Relaxed structures: Cmcm BaPdS2(110) on P-3m1 CaMg2Sb2(0001)

4 cells of BaPdS2(110) on 7 of CaMg2Sb2(0001), with [1-1-4] along [5-4-10]; the film is strained by −2.6% and −4.9% in the plane and +2.8% along its normal. The learned potential PET-MAD placed the film on the substrate, for up to three pairs of terminations. DFT then relaxed up to 6 Å on each side of the interface, with the rest of the substrate held and the rest of the film rigid, and the same atoms of each slab alone.

The interface (32 Ba, 21 Ca, 42 Mg, 32 Pd, 64 S and 42 Sb atoms), relaxed in r2SCAN+rVV10:
233
Lattice="-2.3259 12.0857 0 -9.3036 -8.0572 0 0 0 57.6" pbc="T T F"
Mg -9.306 -2.681 6.701
Mg -4.655 -2.681 6.701
Mg -6.981 1.347 6.701
Mg -2.329 1.347 6.701
Mg -9.306 5.376 6.701
Mg -4.655 5.376 6.701
Mg -2.329 9.404 6.701
Sb -9.305 -5.368 7.296
Sb -6.979 -1.34 7.296
Sb -2.327 -1.34 7.296
Sb -9.305 2.689 7.296
Sb -4.653 2.689 7.296
Sb -6.979 6.717 7.296
Sb -2.327 6.717 7.296
Ca -9.3 -8.055 9.252
Ca -6.974 -4.027 9.252
Ca -9.3 0.002 9.252
Ca -4.648 0.002 9.252
Ca -6.974 4.031 9.252
Ca -2.322 4.031 9.252
Ca -4.648 8.059 9.252
Sb -9.304 -2.686 11.079
Sb -4.652 -2.686 11.079
Sb -6.978 1.343 11.079
Sb -2.326 1.343 11.079
Sb -9.304 5.371 11.079
Sb -4.652 5.371 11.079
Sb -2.326 9.4 11.079
Mg -9.304 -5.371 12.006
Mg -6.978 -1.343 12.006
Mg -2.326 -1.343 12.006
Mg -9.304 2.686 12.006
Mg -4.652 2.686 12.006
Mg -6.978 6.714 12.006
Mg -2.326 6.714 12.006
Mg -9.304 -2.686 13.984
Mg -4.652 -2.686 13.984
Mg -6.978 1.343 13.984
Mg -2.326 1.343 13.984
Mg -9.304 5.371 13.984
Mg -4.652 5.371 13.984
Mg -2.326 9.4 13.984
Sb -9.304 -5.371 14.912
Sb -6.978 -1.343 14.912
Sb -2.326 -1.343 14.912
Sb -9.304 2.686 14.912
Sb -4.652 2.686 14.912
Sb -6.978 6.714 14.912
Sb -2.326 6.714 14.912
Ca -6.978 -4.029 16.764
Ca -9.304 0 16.764
Ca -4.652 0 16.764
Ca 0 0 16.764
Ca -6.978 4.029 16.764
Ca -2.326 4.029 16.764
Ca -4.652 8.057 16.764
Sb -9.304 -2.686 18.617
Sb -4.652 -2.686 18.617
Sb -6.978 1.343 18.617
Sb -2.326 1.343 18.617
Sb -9.304 5.371 18.617
Sb -4.652 5.371 18.617
Sb -2.326 9.4 18.617
Mg -9.304 -5.371 19.544
Mg -6.978 -1.343 19.544
Mg -2.326 -1.343 19.544
Mg -9.304 2.686 19.544
Mg -4.652 2.686 19.544
Mg -6.978 6.714 19.544
Mg -2.326 6.714 19.544
Mg -9.304 -2.686 21.522
Mg -4.652 -2.686 21.522
Mg -6.978 1.343 21.522
Mg -2.326 1.343 21.522
Mg -9.304 5.371 21.522
Mg -4.652 5.371 21.522
Mg -2.326 9.4 21.522
Sb -9.312 -5.359 22.45
Sb -6.966 -1.339 22.447
Sb -2.341 -1.329 22.441
Sb -4.631 2.667 22.424
Sb -2.324 6.688 22.416
Sb -9.316 2.68 22.469
Sb -6.988 6.729 22.464
Ca -6.886 3.968 24.192
Ca -4.591 8.068 24.201
Ca -7.082 -3.92 24.314
Ca -9.311 -0.161 24.282
Ca -0.126 0.075 24.262
Ca -4.636 0.051 24.384
Ca -2.326 3.977 24.376
Sb -4.652 5.243 26.027
Sb -9.288 5.444 26.003
Sb -2.273 9.3 25.96
Sb -7.04 1.29 26.15
Sb -4.632 -2.595 26.244
Mg -9.319 2.749 26.266
Mg -6.871 6.762 26.329
Sb -9.527 -2.669 26.432
Sb -2.464 1.385 26.484
Mg -9.256 -5.434 27.026
Mg -2.076 -1.368 26.964
Mg -7.121 -1.408 27.086
Mg -2.708 6.774 27.23
Mg -5.044 2.506 27.616
S -5.556 4.464 29.202
S -3.654 9.989 29.31
S -7.287 -0.516 29.405
Ba -10.029 0.822 29.381
Ba -2.436 3.74 29.439
S -8.921 -5.398 29.488
Ba -8.394 5.688 29.521
Ba -4.347 -1.388 29.595
S -2.884 6.723 29.913
S -4.573 1.576 30.24
S -6.256 -3.536 30.589
S -10.294 3.588 30.584
Pd -4.877 5.893 30.986
Pd -4.083 8.466 31.026
Pd -6.656 0.864 31.203
Pd -5.759 3.36 31.246
Pd -9.255 -6.686 31.391
Pd -8.382 -4.166 31.392
Pd -7.484 -1.681 31.392
Pd -3.136 10.965 31.365
S -8.733 0.198 32.139
S -6.845 5.244 32.123
S -2.877 -1.898 32.188
S -1.213 3.23 32.194
S -4.326 7.088 32.942
S -6.111 2.013 33.216
S -0.289 0.067 33.345
Ba -3.245 1.093 33.346
Ba -4.974 -3.963 33.418
S -7.849 -2.97 33.361
Ba -9.027 3.116 33.411
Ba -1.464 6.156 33.374
Ba -9.187 -5.305 35.114
Ba -7.442 -0.27 35.114
Ba -5.698 4.766 35.114
Ba -3.954 9.802 35.114
S -4.571 -1.274 35.236
S -10.386 0.741 35.236
S -2.827 3.762 35.236
S -8.641 5.776 35.236
S -9.524 -2.356 36.392
S -1.965 0.665 36.392
S -7.78 2.68 36.392
S -6.035 7.715 36.392
Pd -4.97 -2.546 37.185
Pd -4.093 -0.028 37.186
Pd -9.907 1.987 37.186
Pd -3.226 2.49 37.185
Pd -9.04 4.504 37.185
Pd -2.348 5.008 37.186
Pd -8.163 7.022 37.186
Pd -1.481 7.526 37.185
S -7.965 -5.749 37.977
S -6.221 -0.713 37.977
S -4.476 4.323 37.977
S -2.732 9.358 37.977
S -5.357 -3.815 39.135
S -3.613 1.221 39.135
S -9.427 3.235 39.135
S -1.868 6.257 39.135
Ba -8.3 -2.803 39.255
Ba -0.741 0.219 39.255
Ba -6.556 2.233 39.255
Ba -4.811 7.269 39.255
Ba -4.972 -1.125 40.996
Ba -10.787 0.889 40.996
Ba -3.228 3.91 40.996
Ba -9.043 5.925 40.996
S -9.66 -5.151 41.118
S -7.915 -0.115 41.118
S -6.171 4.921 41.118
S -4.426 9.956 41.118
S -7.054 -3.212 42.274
S -5.309 1.824 42.274
S -11.124 3.838 42.274
S -3.565 6.86 42.274
Pd -9.181 -3.905 43.068
Pd -8.315 -1.387 43.067
Pd -1.622 -0.883 43.068
Pd -7.437 1.131 43.068
Pd -0.755 1.634 43.067
Pd -6.57 3.649 43.067
Pd -5.693 6.167 43.068
Pd -4.826 8.684 43.067
S -3.75 -1.569 43.859
S -9.565 0.446 43.859
S -2.006 3.467 43.859
S -7.821 5.481 43.859
S -8.701 -2.656 45.017
S -1.142 0.365 45.017
S -6.957 2.38 45.017
S -5.213 7.415 45.017
Ba -5.83 -3.658 45.137
Ba -4.086 1.377 45.137
Ba -9.9 3.392 45.137
Ba -2.341 6.413 45.137
Ba -2.463 -2.002 46.847
Ba -8.278 0.013 46.847
Ba -0.719 3.034 46.847
Ba -6.534 5.048 46.847
S -7.15 -6.016 46.999
S -5.405 -0.981 46.999
S -3.661 4.055 46.999
S -1.916 9.091 46.999
S -10.36 -2.084 48.117
S -2.801 0.937 48.117
S -8.616 2.951 48.117
S -6.872 7.987 48.117
Pd -6.632 -4.794 48.987
Pd -5.761 -2.265 48.981
Pd -4.888 0.241 48.987
Pd -10.703 2.256 48.987
Pd -4.017 2.771 48.981
Pd -9.832 4.785 48.981
Pd -3.144 5.277 48.987
Pd -2.272 7.806 48.981
S -8.771 -5.453 49.774
S -7.027 -0.418 49.774
S -5.282 4.618 49.774
S -3.538 9.654 49.774
Ba -8.967 -2.57 50.75
Ba -1.408 0.452 50.75
Ba -7.223 2.466 50.75
Ba -5.479 7.502 50.75
S -6.07 -3.567 50.919
S -4.326 1.468 50.919
S -10.14 3.482 50.919
S -2.581 6.504 50.919

The strained slab of Cmcm BaPdS2(110) alone (32 Ba, 32 Pd and 64 S atoms), relaxed in r2SCAN+rVV10:
128
Lattice="-2.3259 12.0857 0 -9.3036 -8.0572 0 0 0 35.84" pbc="T T F"
S -8.893 -5.415 7.141
S -7.149 -0.379 7.14
S -5.404 4.657 7.14
S -3.66 9.693 7.14
Ba -4.253 -1.384 7.317
Ba -10.068 0.631 7.317
Ba -2.509 3.652 7.317
Ba -8.323 5.666 7.317
S -6.197 -3.53 8.259
S -4.453 1.506 8.258
S -10.267 3.52 8.258
S -2.708 6.542 8.257
Pd -9.209 -6.72 9.06
Pd -8.334 -4.195 9.061
Pd -7.465 -1.684 9.06
Pd -6.59 0.841 9.06
Pd -5.72 3.351 9.059
Pd -4.845 5.877 9.06
Pd -3.976 8.387 9.059
Pd -3.101 10.913 9.06
S -2.86 -1.865 9.937
S -8.675 0.149 9.937
S -1.116 3.17 9.937
S -6.93 5.185 9.937
S -7.825 -2.964 11.031
S -0.266 0.057 11.031
S -6.081 2.071 11.031
S -4.336 7.107 11.031
Ba -4.957 -3.961 11.19
Ba -3.213 1.075 11.188
Ba -9.028 3.089 11.19
Ba -1.469 6.11 11.188
Ba -9.146 -5.325 12.907
Ba -7.402 -0.289 12.907
Ba -5.657 4.747 12.907
Ba -3.913 9.782 12.907
S -4.53 -1.293 13.03
S -10.345 0.721 13.03
S -2.786 3.743 13.03
S -8.6 5.757 13.03
S -9.483 -2.376 14.186
S -1.924 0.646 14.186
S -7.739 2.66 14.186
S -5.994 7.696 14.186
Pd -4.929 -2.565 14.979
Pd -10.744 -0.551 14.979
Pd -4.052 -0.047 14.98
Pd -9.867 1.967 14.98
Pd -3.185 2.471 14.979
Pd -9 4.485 14.979
Pd -2.307 4.989 14.98
Pd -8.122 7.003 14.98
S -7.924 -5.768 15.77
S -6.18 -0.732 15.77
S -4.435 4.303 15.77
S -2.691 9.339 15.77
S -5.316 -3.834 16.929
S -3.572 1.202 16.929
S -9.386 3.216 16.929
S -1.827 6.237 16.929
Ba -8.259 -2.822 17.049
Ba -0.7 0.199 17.049
Ba -6.515 2.214 17.049
Ba -4.771 7.249 17.049
Ba -4.931 -1.145 18.789
Ba -10.746 0.87 18.789
Ba -3.187 3.891 18.789
Ba -9.002 5.905 18.789
S -9.619 -5.17 18.911
S -7.875 -0.135 18.911
S -6.13 4.901 18.911
S -4.386 9.937 18.911
S -7.013 -3.231 20.067
S -5.269 1.804 20.067
S -11.083 3.819 20.067
S -3.524 6.84 20.067
Pd -9.141 -3.924 20.861
Pd -8.274 -1.406 20.86
Pd -1.582 -0.903 20.861
Pd -7.396 1.111 20.861
Pd -0.715 1.615 20.86
Pd -6.529 3.629 20.86
Pd -5.652 6.147 20.861
Pd -4.785 8.665 20.86
S -3.71 -1.588 21.652
S -9.524 0.426 21.652
S -1.965 3.447 21.652
S -7.78 5.462 21.652
S -8.661 -2.675 22.811
S -1.101 0.346 22.811
S -6.916 2.36 22.811
S -5.172 7.396 22.811
Ba -5.789 -3.678 22.93
Ba -4.045 1.358 22.93
Ba -9.86 3.372 22.93
Ba -2.3 6.394 22.93
Ba -2.422 -2.021 24.64
Ba -8.237 -0.007 24.64
Ba -0.678 3.014 24.64
Ba -6.493 5.029 24.64
S -7.109 -6.036 24.793
S -5.364 -1 24.793
S -3.62 4.035 24.793
S -1.876 9.071 24.793
S -10.319 -2.104 25.911
S -2.76 0.918 25.911
S -8.575 2.932 25.911
S -6.831 7.968 25.911
Pd -6.592 -4.814 26.78
Pd -5.721 -2.285 26.775
Pd -4.847 0.222 26.78
Pd -10.662 2.236 26.78
Pd -3.976 2.751 26.775
Pd -9.791 4.766 26.775
Pd -3.103 5.258 26.78
Pd -2.232 7.787 26.775
S -8.73 -5.473 27.567
S -6.986 -0.437 27.567
S -5.242 4.599 27.567
S -3.497 9.634 27.567
Ba -8.927 -2.589 28.544
Ba -1.367 0.432 28.544
Ba -7.182 2.447 28.544
Ba -5.438 7.482 28.544
S -6.029 -3.587 28.712
S -4.285 1.449 28.712
S -10.1 3.463 28.712
S -2.54 6.484 28.712
